Relaxed structures from a DFT study of interstitial H in amorphous In-Ga oxide (In:Ga = 3:1)

They can include metastable forms and reference structures, such as a clean host or a free molecule. Learned potentials proposed many of the starting structures, and made any amorphous part.

A periodic cell (Ga18HIn54O108, charge -1), relaxed in HSE06:
181
Lattice="13.2457 0 0 0 13.2457 0 0 0 13.2457" pbc="T T T"
O 5.53 11.841 0.025
O 10.026 4.939 0.086
In 3.652 8.264 0.078
O 1.838 11.388 0.334
In 13.026 11.378 0.32
O 6.503 1.173 0.375
Ga 7.209 8.425 0.353
O 3.497 0.264 0.537
In 12.048 4.987 0.611
In 12.859 1.715 0.684
O 11.432 10.047 0.75
O 3.459 6.186 0.914
O 6.473 3.749 0.984
In 8.107 5.14 1.047
O 3.616 3.309 1.108
O 11.869 13.155 1.132
In 9.726 0.396 1.236
O 9.035 2.407 1.431
O 0.991 5.122 1.498
In 12.213 8.213 1.724
In 5.28 13.128 1.68
In 9.345 10.128 1.78
O 1.187 1.234 1.927
O 1.016 8.475 1.941
O 8.571 12.077 1.857
Ga 7.223 2.302 1.988
O 12.186 3.331 1.988
O 3.924 8.839 2.019
O 7.414 9.051 2.05
In 2.114 12.569 2.017
In 4.805 4.918 2.055
O 11.785 6.22 2.301
O 6.622 5.981 2.373
In 2.037 6.797 2.584
O 0.283 11.506 2.574
In 2.872 2.288 2.709
O 10.309 8.418 2.745
O 9.361 4.907 2.92
O 5.637 11.539 2.988
O 6.638 0.847 3.052
Ga 4.455 10.162 3.108
In 10.363 2.997 3.224
Ga 0.194 4.355 3.162
O 3.555 0.42 3.255
O 10.378 0.872 3.32
In 11.912 12.636 3.263
Ga 10.28 6.51 3.382
O 10.606 11.035 3.495
O 3.625 5.946 3.615
O 2.893 11.134 3.556
O 7.196 3.257 3.695
O 4.396 3.412 3.679
In 1.116 9.88 3.697
In 7.536 12.163 3.703
In 7.014 8.392 3.922
O 1.6 3.265 3.994
O 0.803 5.863 4.082
O 12.606 8.692 4.062
In 7.511 5.245 4.177
O 8.671 7.108 4.28
Ga 10.954 9.436 4.277
O 12.317 3.505 4.433
O 7.841 10.24 4.549
O 5.098 9.275 4.646
In 5.695 2.171 4.742
O 2.129 8.434 4.881
O 12.556 0.362 4.981
O 6.105 6.721 5.003
In 4.018 7.434 5.065
In 3.387 12.602 5.125
In 3.057 4.372 5.172
O 11.069 6.227 5.159
O 9.847 2.903 5.315
In 0.449 2.113 5.431
O 5.28 0.215 5.502
In 13.156 7.042 5.465
O 0.825 10.913 5.65
O 8.502 12.774 5.589
In 10.422 0.868 5.93
O 10.203 9.133 5.881
O 1.961 0.644 6.089
In 11.49 4.242 6.119
O 8.037 5.354 6.289
O 2.94 6.07 6.278
In 9.445 7.143 6.274
O 4.34 3.111 6.354
In 8.693 10.574 6.381
O 6.819 2.373 6.589
O 3.428 11.078 6.663
In 0.068 12.506 6.659
In 6.865 0.13 6.795
O 1.602 3.368 6.764
In 1.759 9.445 6.792
In 5.192 9.946 6.846
O 12.116 2.158 6.922
Ga 6.52 6.667 6.858
O 13.177 8.441 6.94
In 8.632 3.405 7.037
O 4.987 7.932 7.046
O 11.203 12.387 6.965
O 12.938 5.499 7.135
O 7.76 8.003 7.306
O 6.788 11.152 7.302
In 3.007 1.958 7.611
O 9.405 1.515 7.75
Ga 5.798 3.604 7.725
H 2.627 8.188 7.744
O 5.492 5.44 7.793
O 10.415 4.272 7.88
Ga 0.961 4.477 8.096
In 3.669 6.561 8.149
O 10.31 7.325 8.198
O 9.478 10.297 8.282
In 11.842 8.709 8.431
O 4.029 0.359 8.457
O 0.939 12.555 8.546
Ga 10.689 11.646 8.576
In 3.029 11.86 8.719
O 6.795 0.178 8.806
In 11.209 2.355 8.82
O 7.489 3.778 8.785
O 4.761 2.76 8.969
O 2.41 5.136 9.044
In 11.498 5.697 9.035
O 4.687 10.398 9.031
O 12.15 10.61 9.058
O 2.041 9.922 9.24
In 8.628 8.346 9.257
O 12.843 4.03 9.367
O 1.947 2.366 9.504
In 6.46 11.428 9.576
O 12.68 7.278 9.72
O 10.129 12.952 9.71
In 8.461 1.037 9.767
Ga 5.152 1.08 9.875
O 4.264 7.524 9.946
Ga 8.351 4.668 10.144
O 7.69 6.552 10.148
Ga 3.624 9.236 10.079
O 9.642 2.684 10.242
In 0.957 0.674 10.29
O 12.227 1.304 10.279
In 3.513 3.842 10.315
O 7.528 9.784 10.307
In 0.541 10.942 10.338
O 10.085 5.336 10.518
O 2.253 12.294 10.744
O 5.084 12.652 10.821
O 10.07 8.508 10.904
O 6.764 1.495 10.974
In 5.849 6.687 11.064
O 7.772 12.281 11.237
In 0.258 3.51 11.251
O 5.137 4.787 11.314
Ga 11.114 13.076 11.287
O 4.308 2.111 11.426
In 0.139 7.48 11.62
Ga 8.621 10.679 11.554
O 10.398 11.158 11.671
O 12.812 12.373 11.661
O 13.038 9.592 11.758
O 3.562 9.754 11.821
O 7.96 4.061 11.895
O 2.231 4.055 11.986
In 9.831 6.725 12.026
Ga 11.168 9.493 12.118
O 0.981 1.677 12.249
In 6.118 3.077 12.23
O 0.026 5.441 12.218
Ga 6.424 13.124 12.195
In 9.842 3.021 12.293
In 3.59 11.809 12.341
O 2.025 7.246 12.367
O 10.049 0.853 12.461
O 11.941 3.097 12.619
O 5.676 7.946 12.707
In 2.897 2.069 12.899
O 11.608 7.611 12.921
Ga 1.992 5.503 13.12
O 8.513 9.689 13.09
O 8.172 6.903 13.217

A periodic cell (Ga18HIn54O108, charge -1), relaxed in r2SCAN:
181
Lattice="13.2457 0 0 0 13.2457 0 0 0 13.2457" pbc="T T T"
O 5.755 11.892 0.039
O 10.013 4.999 0.127
O 1.755 11.536 0.218
Ga 7.189 8.524 0.296
In 12.992 11.415 0.275
O 6.522 1.287 0.435
O 3.594 0.2 0.553
In 12.057 5.013 0.605
In 12.88 1.73 0.708
O 11.437 10.051 0.745
O 6.476 3.86 1.041
O 3.443 6.299 0.969
O 3.934 10.004 1.05
O 3.649 3.331 1.107
In 8.103 5.24 1.099
O 11.861 13.164 1.093
In 9.719 0.421 1.212
O 9.057 2.464 1.402
O 1.001 5.079 1.488
In 12.244 8.236 1.724
In 5.369 13.123 1.716
In 9.337 10.148 1.786
O 8.553 12.105 1.822
O 1.23 1.222 1.927
O 1.098 8.468 1.908
Ga 7.239 2.35 1.988
O 12.174 3.338 2.001
O 7.434 9.105 2.001
In 2.155 12.527 1.989
In 4.801 4.955 2.092
O 11.811 6.238 2.311
O 6.6 6.092 2.479
In 1.958 6.719 2.626
O 0.289 11.505 2.551
In 2.91 2.279 2.716
O 10.306 8.42 2.754
Ga 4.461 10.218 2.759
O 9.357 4.959 2.953
O 6.715 0.874 3.085
O 5.657 11.563 3.114
In 10.341 3.011 3.235
Ga 0.177 4.287 3.169
In 11.929 12.655 3.239
O 3.611 0.411 3.25
O 10.378 0.882 3.288
Ga 10.295 6.55 3.393
O 2.93 11.089 3.531
O 10.608 11.06 3.473
O 3.573 5.867 3.649
O 4.849 8.641 3.565
O 7.24 3.29 3.706
O 4.427 3.392 3.704
In 1.119 9.904 3.695
In 7.599 12.179 3.724
In 6.933 8.4 3.861
O 1.6 3.225 3.996
O 12.607 8.704 4.034
O 0.764 5.783 4.102
In 7.507 5.28 4.215
O 8.625 7.158 4.32
Ga 10.956 9.463 4.261
O 12.304 3.461 4.453
O 7.966 10.23 4.5
In 5.74 2.161 4.746
O 2.016 8.342 4.822
O 12.555 0.344 4.985
In 3.955 7.439 5.059
In 3.464 12.604 5.094
In 3.041 4.342 5.19
O 11.082 6.278 5.157
O 9.846 2.907 5.329
O 6.022 6.769 5.256
O 5.351 0.228 5.537
In 0.456 2.09 5.454
In 0.023 7.089 5.47
H 5.97 9.408 5.565
O 0.885 10.906 5.631
O 8.573 12.805 5.596
In 10.463 0.857 5.948
O 10.303 9.19 5.923
O 1.991 0.649 6.089
In 11.488 4.285 6.109
O 8.125 5.337 6.301
O 2.829 6.044 6.304
In 9.486 7.236 6.269
O 4.352 3.148 6.407
In 8.753 10.648 6.385
O 6.833 2.416 6.597
O 3.486 11.196 6.678
In 0.109 12.481 6.661
In 6.946 0.187 6.849
O 1.597 3.37 6.786
In 1.954 9.485 6.771
O 12.117 2.132 6.939
Ga 6.741 6.475 6.943
O 0.178 8.407 7.021
In 5.255 10.04 6.986
O 11.226 12.331 6.956
In 8.664 3.368 7.073
O 12.939 5.536 7.117
O 3.832 8.396 7.083
O 7.709 7.976 7.402
O 6.948 11.29 7.443
In 2.997 1.964 7.649
Ga 5.79 3.607 7.745
O 9.406 1.485 7.776
O 5.498 5.495 7.841
O 10.428 4.276 7.894
Ga 0.951 4.518 8.083
In 3.649 6.503 8.132
O 10.345 7.352 8.185
O 9.55 10.27 8.307
In 11.916 8.722 8.357
O 4.082 0.41 8.486
Ga 10.761 11.628 8.603
O 0.978 12.561 8.557
In 3.079 11.911 8.723
In 11.231 2.366 8.84
O 7.483 3.856 8.771
O 6.789 0.333 8.865
O 4.772 2.815 9.024
In 11.513 5.719 9.043
O 2.111 9.819 9.013
O 4.78 10.455 9.035
O 12.24 10.602 9.049
O 2.378 5.158 9.085
O 12.85 4.049 9.345
In 8.675 8.4 9.293
O 1.95 2.345 9.57
In 6.532 11.525 9.615
O 12.727 7.292 9.68
O 10.251 13.007 9.679
O 4.39 7.522 9.816
In 8.51 1.021 9.862
Ga 5.188 1.121 9.918
Ga 3.687 9.207 9.925
Ga 8.412 4.639 10.156
O 7.769 6.567 10.168
O 9.624 2.746 10.254
In 0.662 10.858 10.323
In 0.991 0.599 10.36
O 12.29 1.428 10.354
In 3.491 3.847 10.366
O 7.563 9.845 10.354
O 10.139 5.328 10.553
O 2.336 12.187 10.739
O 10.124 8.508 10.899
O 5.141 12.675 10.865
O 6.804 1.564 11.058
In 5.915 6.693 11.07
In 0.242 3.434 11.228
O 7.883 12.398 11.217
Ga 11.172 13.114 11.288
O 5.097 4.84 11.38
O 4.329 2.122 11.461
In 0.137 7.449 11.601
O 3.425 9.709 11.624
Ga 8.674 10.759 11.563
O 12.861 12.383 11.566
O 10.465 11.188 11.657
O 13.077 9.577 11.758
O 7.954 4.121 11.919
O 2.22 4.006 12.034
In 9.807 6.743 12.032
Ga 11.194 9.492 12.113
O 0.031 5.414 12.192
Ga 6.49 13.218 12.211
O 0.998 1.628 12.293
In 6.102 3.146 12.29
In 9.822 3.059 12.346
O 2.06 7.175 12.265
O 10.032 0.868 12.419
In 3.715 11.62 12.481
O 11.928 3.109 12.651
O 5.651 8.013 12.661
In 2.92 2.005 12.939
O 11.626 7.605 12.932
Ga 2.001 5.486 13.117
O 8.569 9.718 13.056
O 8.111 6.954 13.191
In 3.586 8.3 13.221

A periodic cell (Ga18HIn54O108, charge -1), relaxed in HSE06:
181
Lattice="13.2457 0 0 0 13.2457 0 0 0 13.2457" pbc="T T T"
O 5.684 11.904 0.018
O 10.022 4.971 0.107
O 1.749 11.526 0.248
Ga 7.208 8.49 0.315
In 12.987 11.434 0.284
O 6.506 1.269 0.416
O 3.56 0.214 0.555
In 12.049 5 0.625
In 12.883 1.733 0.704
O 11.457 10.052 0.725
O 6.475 3.844 1.006
O 3.441 6.293 0.976
O 3.622 3.332 1.118
In 8.107 5.212 1.089
O 3.923 9.933 1.095
O 11.879 13.171 1.093
In 9.732 0.429 1.207
O 9.044 2.455 1.407
O 1.005 5.077 1.51
In 12.227 8.242 1.716
In 5.342 13.141 1.691
In 9.328 10.156 1.774
O 8.571 12.117 1.827
O 1.219 1.236 1.925
O 1.057 8.454 1.942
Ga 7.229 2.348 1.969
O 12.175 3.341 2.008
O 7.448 9.083 2.017
In 2.134 12.544 2.002
In 4.791 4.947 2.087
O 11.784 6.258 2.291
O 6.591 6.049 2.45
In 1.941 6.719 2.634
O 0.285 11.519 2.575
In 2.892 2.284 2.719
O 10.308 8.437 2.748
Ga 4.45 10.237 2.782
O 9.358 4.959 2.944
O 6.687 0.888 3.064
O 5.644 11.597 3.077
O 10.401 0.895 3.248
In 10.338 3.007 3.234
Ga 0.185 4.279 3.181
In 11.923 12.664 3.244
O 3.575 0.421 3.251
Ga 10.285 6.559 3.39
O 10.612 11.065 3.447
O 2.914 11.109 3.536
O 3.567 5.885 3.637
O 7.219 3.302 3.686
O 4.411 3.395 3.703
O 4.896 8.755 3.726
In 1.109 9.907 3.704
In 7.579 12.214 3.702
In 6.959 8.44 3.899
O 1.602 3.227 4.014
O 0.741 5.793 4.101
O 12.594 8.722 4.07
In 7.504 5.289 4.191
O 8.626 7.164 4.321
Ga 10.943 9.479 4.254
O 12.309 3.458 4.46
O 7.895 10.288 4.509
In 5.744 2.186 4.739
O 2.022 8.345 4.807
O 12.55 0.347 4.994
In 3.96 7.432 5.059
In 3.458 12.625 5.091
In 3.055 4.337 5.187
O 11.079 6.281 5.156
O 6.031 6.742 5.241
O 9.86 2.885 5.326
O 5.333 0.266 5.523
In 0.453 2.09 5.467
In 0.002 7.096 5.458
O 8.552 12.828 5.591
O 0.882 10.895 5.654
H 6.176 9.161 5.867
O 10.226 9.217 5.882
In 10.474 0.865 5.984
O 1.981 0.646 6.093
In 11.494 4.283 6.106
O 8.137 5.309 6.26
O 2.874 6.03 6.291
In 9.509 7.251 6.271
O 4.352 3.147 6.407
In 8.699 10.675 6.373
O 6.837 2.427 6.593
O 3.503 11.2 6.659
In 0.114 12.479 6.661
In 6.916 0.196 6.834
O 1.601 3.36 6.793
In 1.958 9.477 6.759
O 12.124 2.145 6.947
Ga 6.766 6.441 6.918
O 0.212 8.372 7.029
In 5.23 10.038 6.984
O 11.247 12.355 6.975
In 8.673 3.368 7.066
O 12.94 5.517 7.122
O 3.795 8.396 7.082
O 7.777 7.884 7.432
O 6.896 11.324 7.421
In 3.004 1.967 7.641
Ga 5.797 3.611 7.744
O 9.426 1.504 7.782
O 5.506 5.497 7.83
O 10.44 4.274 7.882
Ga 0.952 4.504 8.091
In 3.66 6.498 8.121
O 10.409 7.378 8.177
O 9.481 10.311 8.28
In 12.016 8.67 8.417
O 4.069 0.41 8.477
Ga 10.739 11.608 8.586
O 0.975 12.549 8.559
In 3.076 11.915 8.722
O 6.805 0.339 8.849
In 11.239 2.366 8.843
O 7.5 3.888 8.754
O 4.782 2.811 9.018
In 11.507 5.7 9.037
O 2.104 9.84 9.017
O 4.767 10.464 9.032
O 12.213 10.576 9.043
O 2.399 5.144 9.064
In 8.702 8.409 9.29
O 12.86 4.043 9.369
O 1.966 2.335 9.559
In 6.531 11.529 9.597
O 12.758 7.224 9.713
O 10.224 12.974 9.683
O 4.369 7.532 9.804
In 8.514 1.016 9.854
Ga 5.196 1.119 9.9
Ga 3.677 9.223 9.924
Ga 8.385 4.685 10.154
O 7.754 6.587 10.191
O 12.287 1.386 10.329
O 9.647 2.717 10.25
O 7.573 9.857 10.327
In 0.64 10.885 10.302
In 0.995 0.613 10.354
In 3.497 3.84 10.357
O 10.119 5.347 10.533
O 2.321 12.191 10.739
O 5.141 12.682 10.832
O 10.121 8.497 10.904
O 6.805 1.56 11.04
In 5.888 6.699 11.04
O 7.861 12.39 11.225
In 0.257 3.462 11.251
O 5.113 4.835 11.338
Ga 11.171 13.115 11.271
O 4.336 2.134 11.461
In 0.148 7.444 11.628
O 3.471 9.703 11.636
Ga 8.661 10.757 11.563
O 12.852 12.372 11.574
O 13.075 9.561 11.7
O 10.451 11.176 11.657
O 7.966 4.107 11.899
O 2.23 4.028 12.023
In 9.829 6.737 12.039
Ga 11.207 9.498 12.093
O 0.037 5.416 12.239
Ga 6.463 13.212 12.193
O 1.008 1.651 12.283
In 6.117 3.145 12.258
In 9.839 3.053 12.317
O 2.06 7.18 12.294
O 10.056 0.871 12.428
In 3.677 11.62 12.483
O 11.942 3.102 12.648
O 5.678 7.961 12.674
In 2.93 2.018 12.932
O 11.632 7.615 12.921
Ga 2.001 5.485 13.137
O 8.539 9.731 13.064
O 8.179 6.951 13.241
In 3.617 8.278 13.214
